Computed properties of Co4MnNi3B4 (Amm2)

This crystal was built from CoNiB (Fmmm; itself a constructed crystal) by replacing 25% of the Ni by Mn in an ordered pattern.

The geometry is from r2SCAN (500 eV cutoff) under symmetry constraints. Values from the hybrid HSE06 and PBEsol follow a separate relaxation.

Computing times, on virtual CPUs of a shared AMD EPYC server
Method | k-points | One run
r2SCAN | 8×7×7 | 4.2 min on 1 CPU
PBEsol | 8×7×7 | 2.7 min on 1 CPU
HSE06 | 8×7×7 | 2.4 min on 16 CPUs
PBEsol+DMFT (w2dynamics) | 8×8×8 | not given
One run is the wall time to compute the 12-atom cell from scratch, at fixed geometry with those k-points, plus any analysis of its bands, orbitals and charges, which differs between methods. DMFT's k-points and times are for primitive cells, which can have fewer atoms, and one run covers its bands and all the iterations of its loop.

r2SCAN tends to overstate a metal's moments. The formation energy's elemental references include antiferromagnetic fcc Mn. HSE06 tends to make a metal's bands too wide and its moments too large, so a GGA is often nearer to measurement. The density of states is a broadened average over interpolated bands, and can be 20% or more from the value at the Fermi level itself. Bulk Co4MnNi3B4 was computed with parallel spins. At its relaxed geometry under PBEsol, one antiparallel start ends about 20 meV per magnetic atom higher, and no other order was tried. That test may not hold for r2SCAN, which finds much larger moments.

Property | r2SCAN | HSE06 | PBEsol
Formation energy (eV/atom) | −0.255 | −0.207 | −0.321
Spin moment per atom (μB) | 0.71 | 0.84 | 0.49
Volume per atom (Å³) | 8.77 | 8.99 | 8.53
Density of states within 0.4 eV of E_F (states/eV per atom) | 0.59 | 0.21 | 0.81

It has no band gap in r2SCAN, and the states at the Fermi level are mainly Co d and Ni d. It has none in HSE06 either. Dynamical mean-field theory (PBEsol+DMFT in w2dynamics; U = 7.3 eV and J = 0.88 eV on Co d; U = 6 eV and J = 0.76 eV on Mn d; U = 8.5 eV and J = 0.93 eV on Ni d) describes the paramagnet at 600 K. Such results depend on U and J. The paramagnet is a metal whose carriers scatter off the localised d electrons of Mn, so no mass enhancement is given. It has unscreened d moments of up to 2.7 μB.

At 0 K, r2SCAN finds no imaginary vibration at the zone centre. Its r2SCAN energy of mixing from CoNiB and CoMnB in the Fmmm structure is −38 meV/atom.

data_Co4MnNi3B4
_symmetry_space_group_name_H-M 'Amm2'
_symmetry_Int_Tables_number 38
_cell_length_a 4.216
_cell_length_b 7.093
_cell_length_c 7.036
_cell_angle_alpha 90
_cell_angle_beta 90
_cell_angle_gamma 90
loop_
_atom_site_label
_atom_site_fract_x
_atom_site_fract_y
_atom_site_fract_z
B1 0.2335 0.2559 0.2532
Co1 0.5 0.1705 0.4972
Co2 0 0.1639 0.0031
Mn1 0.5 0 0.1635
Ni1 0 0 0.6651
Ni2 0.5 0 0.8263
Ni3 0 0 0.3317